Relaxed structures: Pna21 MgSiN2(010) on Fd-3m Si(110)

3 cells of MgSiN2(010) on 4 of Si(110), with [100] along [001]; the film is strained by +3.2% and +2.9% in the plane and −2.1% along its normal. The learned potential PET-MAD placed the film on the substrate, for up to three pairs of terminations. DFT then relaxed up to 6 Å on each side of the interface, with the rest of the substrate held and the rest of the film rigid, and the same atoms of each slab alone.

The interface (8 H, 36 Mg, 72 N and 132 Si atoms), relaxed in r2SCAN+rVV10:
248
Lattice="0 5.431 0 -15.3612 0 0 0 0 56" pbc="T T F"
H -15.353 2.223 7.277
H -11.513 2.223 7.277
H -7.673 2.223 7.277
H -3.832 2.223 7.277
H -13.43 4.58 7.277
H -9.589 4.58 7.277
H -5.749 4.58 7.277
H -1.909 4.58 7.277
Si -13.434 0.02 8.492
Si -9.593 0.02 8.492
Si -5.753 0.02 8.492
Si -1.913 0.02 8.492
Si -15.353 1.355 8.493
Si -11.513 1.355 8.493
Si -7.672 1.355 8.493
Si -3.832 1.355 8.493
Si -15.355 2.723 10.393
Si -11.515 2.723 10.393
Si -7.675 2.723 10.393
Si -3.834 2.723 10.393
Si -13.434 4.077 10.391
Si -9.594 4.077 10.391
Si -5.754 4.077 10.391
Si -1.913 4.077 10.391
Si -13.439 0.004 12.307
Si -9.598 0.004 12.307
Si -5.758 0.004 12.307
Si -1.918 0.004 12.307
Si -15.357 1.359 12.305
Si -11.517 1.359 12.305
Si -7.677 1.359 12.305
Si -3.836 1.359 12.305
Si -11.521 2.716 14.22
Si -7.681 2.716 14.22
Si -3.84 2.716 14.22
Si 0 2.716 14.22
Si -13.441 4.073 14.22
Si -9.601 4.073 14.22
Si -5.76 4.073 14.22
Si -1.92 4.073 14.22
Si -13.441 0 16.14
Si -9.601 0 16.14
Si -5.76 0 16.14
Si -1.92 0 16.14
Si -11.521 1.358 16.14
Si -7.681 1.358 16.14
Si -3.84 1.358 16.14
Si 0 1.358 16.14
Si -11.521 2.716 18.06
Si -7.681 2.716 18.06
Si -3.84 2.716 18.06
Si 0 2.716 18.06
Si -13.441 4.073 18.06
Si -9.601 4.073 18.06
Si -5.76 4.073 18.06
Si -1.92 4.073 18.06
Si -13.441 0 19.98
Si -9.601 0 19.98
Si -5.76 0 19.98
Si -1.92 0 19.98
Si -11.521 1.358 19.98
Si -7.681 1.358 19.98
Si -3.84 1.358 19.98
Si 0 1.358 19.98
Si -11.521 2.716 21.9
Si -7.681 2.716 21.9
Si -3.84 2.716 21.9
Si 0 2.716 21.9
Si -13.441 4.073 21.9
Si -9.601 4.073 21.9
Si -5.76 4.073 21.9
Si -1.92 4.073 21.9
Si -13.441 0 23.821
Si -9.601 0 23.821
Si -5.76 0 23.821
Si -1.92 0 23.821
Si -11.521 1.358 23.821
Si -7.681 1.358 23.821
Si -3.84 1.358 23.821
Si 0 1.358 23.821
Si -7.714 2.736 25.737
Si -3.842 2.752 25.677
Si -5.769 4.08 25.704
Si -1.914 4.071 25.702
Si -11.521 2.645 25.812
Si -15.332 2.727 25.76
Si -13.419 4.066 25.795
Si -9.633 4.054 25.763
Si -5.762 0.142 27.492
Si -1.917 0.117 27.5
Si -7.741 1.352 27.635
Si -3.828 1.506 27.616
Si -15.336 1.356 27.678
Si -11.511 1.253 27.778
Si -9.571 5.3 27.772
Si -13.463 5.351 27.8
Si -5.825 4.244 29.345
Si -3.873 3.035 29.392
Si -1.884 4.269 29.392
Si -7.353 2.559 29.608
Si -11.54 2.628 29.703
Si -0.362 2.554 29.677
Si -9.478 3.919 29.779
Si -13.329 4.277 29.949
N -6.988 1.591 31.049
N -1.1 1.691 31.113
N -11.626 1.68 31.233
Si -6.133 0.048 31.285
N -9.7 4.987 31.285
Si -11.518 5.366 31.278
Si -0.949 5.391 31.253
Mg -9.081 1.582 31.405
Mg -3.374 1.74 31.409
Mg -13.859 1.77 31.36
N -14.495 5.135 31.392
N -4.503 0.116 31.792
N -7.019 4.637 32.566
Mg -6.138 2.727 32.68
N -1.792 4.772 32.657
Si -8.732 4.497 32.79
N -12.079 4.714 32.785
Mg -11.334 2.806 32.942
Mg -0.997 2.836 32.867
Si -13.81 4.581 32.929
Si -3.571 4.668 32.918
N -9.222 2.847 33.063
N -14.241 2.893 33.11
N -3.991 2.948 33.097
N -9.175 0.162 34.123
N -14.32 0.189 34.248
Mg -6.116 0.01 34.373
N -3.922 0.195 34.379
Si -8.667 1.858 34.409
Mg -11.272 0.064 34.491
Mg -1.12 0.081 34.474
Si -13.813 1.877 34.477
Si -3.546 1.924 34.473
N -6.916 1.969 34.577
N -1.787 2.04 34.619
N -12.068 1.964 34.662
N -9.483 2.502 35.819
N -14.606 2.538 35.865
N -4.368 2.554 35.865
Si -11.236 2.631 36.033
Si -6.117 2.629 36.007
Si -0.994 2.647 36.032
Mg -13.867 4.479 36.004
Mg -8.714 4.469 35.971
Mg -3.596 4.471 36.04
N -11.694 4.345 36.202
N -6.574 4.345 36.202
N -1.454 4.345 36.202
N -11.695 1.629 37.41
N -6.574 1.629 37.41
N -1.454 1.629 37.41
Mg -13.849 1.758 37.609
Mg -8.728 1.758 37.609
Mg -3.608 1.758 37.609
Si -11.24 5.349 37.591
Si -6.119 5.349 37.591
Si -0.999 5.349 37.591
N -14.612 5.245 37.777
N -9.492 5.245 37.777
N -4.371 5.245 37.777
N -12.051 4.697 38.99
N -6.931 4.697 38.99
N -1.81 4.697 38.99
Mg -11.29 2.752 39.156
Mg -6.169 2.752 39.156
Mg -1.049 2.752 39.156
Si -13.799 4.594 39.175
Si -8.678 4.594 39.175
Si -3.558 4.594 39.175
N -14.252 2.881 39.355
N -9.132 2.881 39.355
N -4.011 2.881 39.355
N -14.254 0.166 40.564
N -9.133 0.166 40.564
N -4.013 0.166 40.564
Si -13.799 1.878 40.745
Si -8.679 1.878 40.745
Si -3.558 1.878 40.745
Mg -11.29 0.037 40.764
Mg -6.169 0.037 40.764
Mg -1.049 0.037 40.764
N -12.052 1.981 40.93
N -6.932 1.981 40.93
N -1.811 1.981 40.93
N -14.613 2.531 42.142
N -9.492 2.531 42.142
N -4.372 2.531 42.142
Si -11.24 2.633 42.329
Si -6.12 2.633 42.329
Si -1 2.633 42.329
Mg -13.85 4.474 42.31
Mg -8.729 4.474 42.31
Mg -3.609 4.474 42.31
N -11.694 4.345 42.51
N -6.574 4.345 42.51
N -1.454 4.345 42.51
N -11.695 1.629 43.718
N -6.574 1.629 43.718
N -1.454 1.629 43.718
Mg -13.849 1.758 43.917
Mg -8.728 1.758 43.917
Mg -3.608 1.758 43.917
Si -11.24 5.349 43.899
Si -6.119 5.349 43.899
Si -0.999 5.349 43.899
N -14.61 5.25 44.082
N -9.49 5.25 44.082
N -4.37 5.25 44.082
N -12.048 4.71 45.302
N -6.927 4.71 45.302
N -1.807 4.71 45.302
Mg -11.3 2.761 45.415
Mg -6.18 2.761 45.415
Mg -1.06 2.761 45.415
Si -13.797 4.605 45.485
Si -8.677 4.605 45.485
Si -3.557 4.605 45.485
N -14.253 2.888 45.644
N -9.133 2.888 45.644
N -4.012 2.888 45.644
N -14.264 0.177 46.877
N -9.143 0.177 46.877
N -4.023 0.177 46.877
Mg -11.283 0.083 47.135
Mg -6.163 0.083 47.135
Mg -1.042 0.083 47.135
Si -13.829 1.88 47.05
Si -8.709 1.88 47.05
Si -3.588 1.88 47.05
N -12.076 1.964 47.234
N -6.956 1.964 47.234
N -1.836 1.964 47.234
Si -11.181 2.941 48.304
Si -6.061 2.941 48.304
Si -0.94 2.941 48.304
N -14.666 2.581 48.39
N -9.545 2.581 48.39
N -4.425 2.581 48.39
Mg -13.778 4.439 48.608
Mg -8.658 4.439 48.608
Mg -3.537 4.439 48.608
N -11.764 4.39 48.776
N -6.644 4.39 48.776
N -1.524 4.39 48.776

The strained slab of Pna21 MgSiN2(010) alone (36 Mg, 72 N and 36 Si atoms), relaxed in r2SCAN+rVV10:
144
Lattice="0 5.431 0 -15.3612 0 0 0 0 30.72" pbc="T T F"
N -11.766 1.676 6.548
N -6.646 1.676 6.548
N -1.526 1.676 6.548
Mg -13.781 1.734 6.708
Mg -8.661 1.734 6.708
Mg -3.54 1.734 6.708
N -14.661 5.303 6.925
N -9.54 5.303 6.925
N -4.42 5.303 6.925
Si -11.176 0.226 7.016
Si -6.056 0.226 7.016
Si -0.935 0.226 7.016
N -12.076 4.674 8.078
N -6.956 4.674 8.078
N -1.835 4.674 8.078
Mg -11.281 2.797 8.181
Mg -6.161 2.797 8.181
Mg -1.04 2.797 8.181
Si -13.831 4.595 8.264
Si -8.71 4.595 8.264
Si -3.59 4.595 8.264
N -14.269 2.892 8.44
N -9.149 2.892 8.44
N -4.028 2.892 8.44
N -14.254 0.173 9.67
N -9.134 0.173 9.67
N -4.014 0.173 9.67
Si -13.799 1.889 9.83
Si -8.678 1.889 9.83
Si -3.558 1.889 9.83
Mg -11.302 0.048 9.897
Mg -6.181 0.048 9.897
Mg -1.061 0.048 9.897
N -12.047 1.997 10.01
N -6.926 1.997 10.01
N -1.806 1.997 10.01
N -14.61 2.537 11.233
N -9.489 2.537 11.233
N -4.369 2.537 11.233
Si -11.24 2.636 11.414
Si -6.12 2.636 11.414
Si -1 2.636 11.414
Mg -13.851 4.474 11.406
Mg -8.73 4.474 11.406
Mg -3.61 4.474 11.406
N -11.699 4.347 11.601
N -6.579 4.347 11.601
N -1.458 4.347 11.601
N -11.699 1.631 12.81
N -6.579 1.631 12.81
N -1.459 1.631 12.81
Mg -13.853 1.76 13.008
Mg -8.733 1.76 13.008
Mg -3.613 1.76 13.008
Si -11.244 5.35 12.991
Si -6.124 5.35 12.991
Si -1.004 5.35 12.991
N -14.617 5.247 13.177
N -9.496 5.247 13.177
N -4.376 5.247 13.177
N -12.056 4.698 14.39
N -6.935 4.698 14.39
N -1.815 4.698 14.39
Mg -11.294 2.753 14.555
Mg -6.174 2.753 14.555
Mg -1.053 2.753 14.555
Si -13.803 4.595 14.574
Si -8.683 4.595 14.574
Si -3.563 4.595 14.574
N -14.257 2.882 14.755
N -9.136 2.882 14.755
N -4.016 2.882 14.755
N -14.258 0.168 15.964
N -9.138 0.168 15.964
N -4.018 0.168 15.964
Si -13.804 1.88 16.145
Si -8.683 1.88 16.145
Si -3.563 1.88 16.145
Mg -11.294 0.038 16.164
Mg -6.174 0.038 16.164
Mg -1.054 0.038 16.164
N -12.057 1.983 16.33
N -6.936 1.983 16.33
N -1.816 1.983 16.33
N -14.617 2.533 17.542
N -9.497 2.533 17.542
N -4.377 2.533 17.542
Si -11.245 2.635 17.729
Si -6.125 2.635 17.729
Si -1.004 2.635 17.729
Mg -13.854 4.476 17.71
Mg -8.734 4.476 17.71
Mg -3.613 4.476 17.71
N -11.699 4.347 17.91
N -6.579 4.347 17.91
N -1.458 4.347 17.91
N -11.699 1.631 19.118
N -6.579 1.631 19.118
N -1.459 1.631 19.118
Mg -13.853 1.76 19.317
Mg -8.733 1.76 19.317
Mg -3.613 1.76 19.317
Si -11.244 5.35 19.299
Si -6.124 5.35 19.299
Si -1.004 5.35 19.299
N -14.615 5.251 19.482
N -9.495 5.251 19.482
N -4.374 5.251 19.482
N -12.052 4.712 20.702
N -6.932 4.712 20.702
N -1.812 4.712 20.702
Mg -11.305 2.763 20.815
Mg -6.185 2.763 20.815
Mg -1.064 2.763 20.815
Si -13.802 4.607 20.884
Si -8.682 4.607 20.884
Si -3.561 4.607 20.884
N -14.258 2.89 21.044
N -9.137 2.89 21.044
N -4.017 2.89 21.044
N -14.268 0.179 22.277
N -9.148 0.179 22.277
N -4.028 0.179 22.277
Mg -11.288 0.085 22.535
Mg -6.167 0.085 22.535
Mg -1.047 0.085 22.535
Si -13.834 1.882 22.45
Si -8.713 1.882 22.45
Si -3.593 1.882 22.45
N -12.081 1.966 22.634
N -6.961 1.966 22.634
N -1.84 1.966 22.634
Si -11.186 2.942 23.704
Si -6.065 2.942 23.704
Si -0.945 2.942 23.704
N -14.67 2.582 23.79
N -9.55 2.582 23.79
N -4.429 2.582 23.79
Mg -13.783 4.441 24.007
Mg -8.662 4.441 24.007
Mg -3.542 4.441 24.007
N -11.769 4.392 24.176
N -6.649 4.392 24.176
N -1.528 4.392 24.176

The interface (8 H, 36 Mg, 72 N and 132 Si atoms), relaxed in r2SCAN+rVV10:
248
Lattice="0 5.431 0 -15.3612 0 0 0 0 56" pbc="T T F"
H -15.353 2.223 7.27
H -11.513 2.223 7.27
H -7.673 2.223 7.27
H -3.832 2.223 7.27
H -13.43 4.58 7.27
H -9.589 4.58 7.27
H -5.749 4.58 7.27
H -1.909 4.58 7.27
Si -13.434 0.02 8.486
Si -9.593 0.02 8.486
Si -5.753 0.02 8.486
Si -1.913 0.02 8.486
Si -15.353 1.355 8.486
Si -11.513 1.355 8.486
Si -7.672 1.355 8.486
Si -3.832 1.355 8.486
Si -15.355 2.723 10.386
Si -11.515 2.723 10.386
Si -7.675 2.723 10.386
Si -3.834 2.723 10.386
Si -13.434 4.077 10.385
Si -9.594 4.077 10.385
Si -5.754 4.077 10.385
Si -1.913 4.077 10.385
Si -13.439 0.004 12.3
Si -9.598 0.004 12.3
Si -5.758 0.004 12.3
Si -1.918 0.004 12.3
Si -15.357 1.359 12.299
Si -11.517 1.359 12.299
Si -7.677 1.359 12.299
Si -3.836 1.359 12.299
Si -11.521 2.716 14.213
Si -7.681 2.716 14.213
Si -3.84 2.716 14.213
Si 0 2.716 14.213
Si -13.441 4.073 14.213
Si -9.601 4.073 14.213
Si -5.76 4.073 14.213
Si -1.92 4.073 14.213
Si -13.441 0 16.133
Si -9.601 0 16.133
Si -5.76 0 16.133
Si -1.92 0 16.133
Si -11.521 1.358 16.133
Si -7.681 1.358 16.133
Si -3.84 1.358 16.133
Si 0 1.358 16.133
Si -11.521 2.716 18.053
Si -7.681 2.716 18.053
Si -3.84 2.716 18.053
Si 0 2.716 18.053
Si -13.441 4.073 18.053
Si -9.601 4.073 18.053
Si -5.76 4.073 18.053
Si -1.92 4.073 18.053
Si -13.441 0 19.974
Si -9.601 0 19.974
Si -5.76 0 19.974
Si -1.92 0 19.974
Si -11.521 1.358 19.974
Si -7.681 1.358 19.974
Si -3.84 1.358 19.974
Si 0 1.358 19.974
Si -11.521 2.716 21.894
Si -7.681 2.716 21.894
Si -3.84 2.716 21.894
Si 0 2.716 21.894
Si -13.441 4.073 21.894
Si -9.601 4.073 21.894
Si -5.76 4.073 21.894
Si -1.92 4.073 21.894
Si -13.441 0 23.814
Si -9.601 0 23.814
Si -5.76 0 23.814
Si -1.92 0 23.814
Si -11.521 1.358 23.814
Si -7.681 1.358 23.814
Si -3.84 1.358 23.814
Si 0 1.358 23.814
Si -9.636 4.011 25.645
Si -5.726 4.027 25.645
Si -7.674 2.729 25.677
Si -11.576 2.696 25.753
Si -3.799 2.725 25.765
Si -0.004 2.708 25.782
Si -13.475 4.107 25.818
Si -1.9 4.125 25.824
Si -7.676 1.246 27.459
Si -9.617 5.39 27.48
Si -5.712 5.421 27.484
Si -11.54 1.3 27.66
Si -3.881 1.41 27.725
Si -1.961 0.075 27.813
Si -0.001 1.45 27.802
Si -13.456 5.39 27.863
Si -7.596 2.605 29.292
Si -9.394 4.028 29.296
Si -5.771 4.001 29.276
Si -11.127 2.591 29.558
Si -0.088 2.818 29.802
Si -2.229 4.152 29.783
Si -13.115 3.946 29.858
Si -4.064 2.321 29.954
N -0.506 1.647 31.073
N -10.83 1.659 31.053
N -5.233 1.705 31.195
Mg -15.153 5.183 31.249
Si -12.539 1.451 31.308
Si -2.245 1.505 31.298
Si -7.024 1.684 31.338
Mg -4.798 5.157 31.336
Mg -9.671 5.383 31.344
N -12.997 5.055 31.392
N -2.531 5.103 31.403
N -7.606 0.133 31.737
N -7.653 2.712 32.643
N -12.925 2.457 32.732
Mg -9.811 2.525 32.722
N -2.578 2.481 32.754
Mg -15.042 2.392 32.881
Si -12.401 4.163 32.864
Si -2.119 4.175 32.901
Si -7.207 4.382 32.904
Mg -4.71 2.46 32.999
N -10.663 4.406 33.019
N -0.389 4.347 33.051
N -5.458 4.379 33.112
N -13.19 4.894 34.233
N -2.925 4.908 34.248
N -8.076 4.907 34.335
Mg -12.387 1.391 34.445
Mg -7.358 1.45 34.365
Si -14.932 4.997 34.449
Si -9.82 5.023 34.449
Mg -2.159 1.385 34.478
Si -4.681 5.035 34.484
N -10.252 1.323 34.591
N -0.035 1.267 34.643
N -5.154 1.297 34.668
N -10.3 4.011 35.831
N -0.028 3.992 35.831
N -5.122 4.014 35.864
Si -14.925 2.284 36.021
Si -9.808 2.305 36.007
Si -4.692 2.302 36.038
Mg -12.421 4.129 36.035
Mg -2.18 4.127 36.047
Mg -7.288 4.135 36.052
N -13.18 2.193 36.208
N -8.06 2.193 36.208
N -2.939 2.193 36.208
N -10.619 1.644 37.421
N -5.498 1.644 37.421
N -0.378 1.644 37.421
Si -12.367 1.542 37.605
Si -7.246 1.542 37.605
Si -2.126 1.542 37.605
Mg -14.978 5.13 37.586
Mg -9.857 5.13 37.586
Mg -4.737 5.13 37.586
N -12.82 5.26 37.785
N -7.699 5.26 37.785
N -2.579 5.26 37.785
N -12.822 2.545 38.995
N -7.701 2.545 38.995
N -2.581 2.545 38.995
Mg -14.978 2.416 39.195
Mg -9.858 2.416 39.195
Mg -4.737 2.416 39.195
Si -12.367 4.257 39.176
Si -7.247 4.257 39.176
Si -2.126 4.257 39.176
N -10.62 4.36 39.361
N -5.5 4.36 39.361
N -0.379 4.36 39.361
N -13.181 4.91 40.573
N -8.06 4.91 40.573
N -2.94 4.91 40.573
Mg -12.418 1.422 40.741
Mg -7.297 1.422 40.741
Mg -2.177 1.422 40.741
Si -14.929 5.012 40.76
Si -9.808 5.012 40.76
Si -4.688 5.012 40.76
N -10.262 1.293 40.941
N -5.142 1.293 40.941
N -0.021 1.293 40.941
N -10.263 4.008 42.149
N -5.142 4.008 42.149
N -0.022 4.008 42.149
Si -14.928 2.296 42.33
Si -9.808 2.296 42.33
Si -4.687 2.296 42.33
Mg -12.417 4.137 42.348
Mg -7.296 4.137 42.348
Mg -2.176 4.137 42.348
N -13.18 2.193 42.516
N -8.06 2.193 42.516
N -2.939 2.193 42.516
N -10.619 1.644 43.729
N -5.498 1.644 43.729
N -0.378 1.644 43.729
Si -12.367 1.542 43.914
Si -7.246 1.542 43.914
Si -2.126 1.542 43.914
Mg -14.978 5.13 43.895
Mg -9.857 5.13 43.895
Mg -4.737 5.13 43.895
N -12.826 5.265 44.098
N -7.706 5.265 44.098
N -2.585 5.265 44.098
N -12.817 2.545 45.305
N -7.697 2.545 45.305
N -2.576 2.545 45.305
Mg -14.981 2.423 45.468
Mg -9.861 2.423 45.468
Mg -4.74 2.423 45.468
Si -12.363 4.259 45.484
Si -7.242 4.259 45.484
Si -2.122 4.259 45.484
N -10.608 4.378 45.652
N -5.488 4.378 45.652
N -0.367 4.378 45.652
N -13.17 4.902 46.898
N -8.05 4.902 46.898
N -2.929 4.902 46.898
Mg -12.381 1.395 47.099
Mg -7.261 1.395 47.099
Mg -2.14 1.395 47.099
Si -14.919 4.997 47.082
Si -9.799 4.997 47.082
Si -4.678 4.997 47.082
N -10.289 1.266 47.276
N -5.168 1.266 47.276
N -0.048 1.266 47.276
Si -14.698 2.431 48.332
Si -9.578 2.431 48.332
Si -4.457 2.431 48.332
N -10.32 3.954 48.381
N -5.2 3.954 48.381
N -0.08 3.954 48.381
Mg -12.343 4.011 48.621
Mg -7.223 4.011 48.621
Mg -2.102 4.011 48.621
N -13.15 2.207 48.785
N -8.03 2.207 48.785
N -2.909 2.207 48.785

The strained slab of Pna21 MgSiN2(010) alone (36 Mg, 72 N and 36 Si atoms), relaxed in r2SCAN+rVV10:
144
Lattice="0 5.431 0 -15.3612 0 0 0 0 30.72" pbc="T T F"
N -10.605 1.629 6.531
N -5.485 1.629 6.531
N -0.364 1.629 6.531
Mg -14.919 5.254 6.704
Mg -9.799 5.254 6.704
Mg -4.679 5.254 6.704
Si -12.154 1.413 6.992
Si -7.033 1.413 6.992
Si -1.913 1.413 6.992
N -12.898 5.321 6.951
N -7.778 5.321 6.951
N -2.657 5.321 6.951
N -12.866 2.58 8.048
N -7.745 2.58 8.049
N -2.625 2.58 8.048
Mg -14.958 2.445 8.217
Mg -9.838 2.444 8.217
Mg -4.717 2.444 8.217
Si -12.374 4.278 8.249
Si -7.254 4.278 8.249
Si -2.134 4.278 8.249
N -10.623 4.368 8.428
N -5.503 4.368 8.428
N -0.383 4.368 8.428
N -13.182 4.895 9.68
N -8.062 4.895 9.68
N -2.942 4.895 9.68
Si -14.938 5.016 9.839
Si -9.817 5.015 9.84
Si -4.697 5.015 9.84
Mg -12.438 1.419 9.857
Mg -7.318 1.419 9.857
Mg -2.197 1.419 9.857
N -10.276 1.299 10.018
N -5.155 1.299 10.018
N -0.035 1.3 10.018
N -10.288 4.011 11.226
N -5.168 4.011 11.226
N -0.048 4.011 11.226
Si -14.948 2.304 11.408
Si -9.828 2.304 11.408
Si -4.707 2.304 11.408
Mg -12.427 4.137 11.443
Mg -7.307 4.137 11.443
Mg -2.186 4.137 11.443
N -13.198 2.202 11.6
N -8.077 2.202 11.6
N -2.957 2.202 11.6
N -10.636 1.653 12.812
N -5.516 1.653 12.812
N -0.396 1.653 12.812
Si -12.384 1.55 12.997
Si -7.264 1.55 12.997
Si -2.143 1.55 12.997
Mg -14.995 5.139 12.978
Mg -9.875 5.139 12.978
Mg -4.755 5.139 12.978
N -12.837 5.268 13.177
N -7.717 5.268 13.177
N -2.597 5.268 13.177
N -12.839 2.554 14.387
N -7.719 2.554 14.387
N -2.599 2.554 14.387
Mg -14.996 2.424 14.587
Mg -9.875 2.424 14.587
Mg -4.755 2.424 14.587
Si -12.384 4.266 14.568
Si -7.264 4.266 14.568
Si -2.144 4.266 14.568
N -10.637 4.369 14.753
N -5.517 4.369 14.753
N -0.397 4.369 14.753
N -13.198 4.919 15.965
N -8.078 4.919 15.965
N -2.957 4.919 15.965
Mg -12.435 1.431 16.133
Mg -7.315 1.431 16.133
Mg -2.194 1.431 16.133
Si -14.946 5.021 16.151
Si -9.826 5.021 16.151
Si -4.705 5.021 16.151
N -10.28 1.302 16.333
N -5.159 1.302 16.333
N -0.039 1.302 16.333
N -10.28 4.017 17.541
N -5.16 4.017 17.541
N -0.039 4.017 17.541
Si -14.946 2.305 17.722
Si -9.825 2.305 17.722
Si -4.705 2.305 17.722
Mg -12.434 4.145 17.739
Mg -7.314 4.145 17.739
Mg -2.193 4.145 17.739
N -13.198 2.202 17.908
N -8.077 2.202 17.908
N -2.957 2.202 17.908
N -10.636 1.653 19.121
N -5.516 1.653 19.121
N -0.396 1.653 19.121
Si -12.384 1.55 19.305
Si -7.264 1.55 19.305
Si -2.143 1.55 19.305
Mg -14.995 5.139 19.287
Mg -9.875 5.139 19.287
Mg -4.755 5.139 19.287
N -12.844 5.274 19.49
N -7.723 5.274 19.49
N -2.603 5.274 19.49
N -12.835 2.554 20.697
N -7.714 2.554 20.697
N -2.594 2.554 20.697
Mg -14.999 2.432 20.86
Mg -9.878 2.432 20.86
Mg -4.758 2.432 20.86
Si -12.38 4.268 20.876
Si -7.26 4.268 20.876
Si -2.139 4.268 20.876
N -10.626 4.386 21.044
N -5.505 4.386 21.044
N -0.385 4.386 21.044
N -13.188 4.911 22.29
N -8.067 4.911 22.29
N -2.947 4.911 22.29
Mg -12.399 1.404 22.49
Mg -7.278 1.404 22.49
Mg -2.158 1.404 22.49
Si -14.937 5.005 22.474
Si -9.816 5.005 22.474
Si -4.696 5.005 22.474
N -10.306 1.275 22.667
N -5.186 1.275 22.667
N -0.066 1.275 22.667
Si -14.716 2.439 23.724
Si -9.595 2.439 23.724
Si -4.475 2.439 23.724
N -10.338 3.963 23.773
N -5.218 3.963 23.773
N -0.097 3.963 23.773
Mg -12.361 4.02 24.013
Mg -7.24 4.02 24.013
Mg -2.12 4.02 24.013
N -13.168 2.216 24.177
N -8.047 2.216 24.177
N -2.927 2.216 24.177
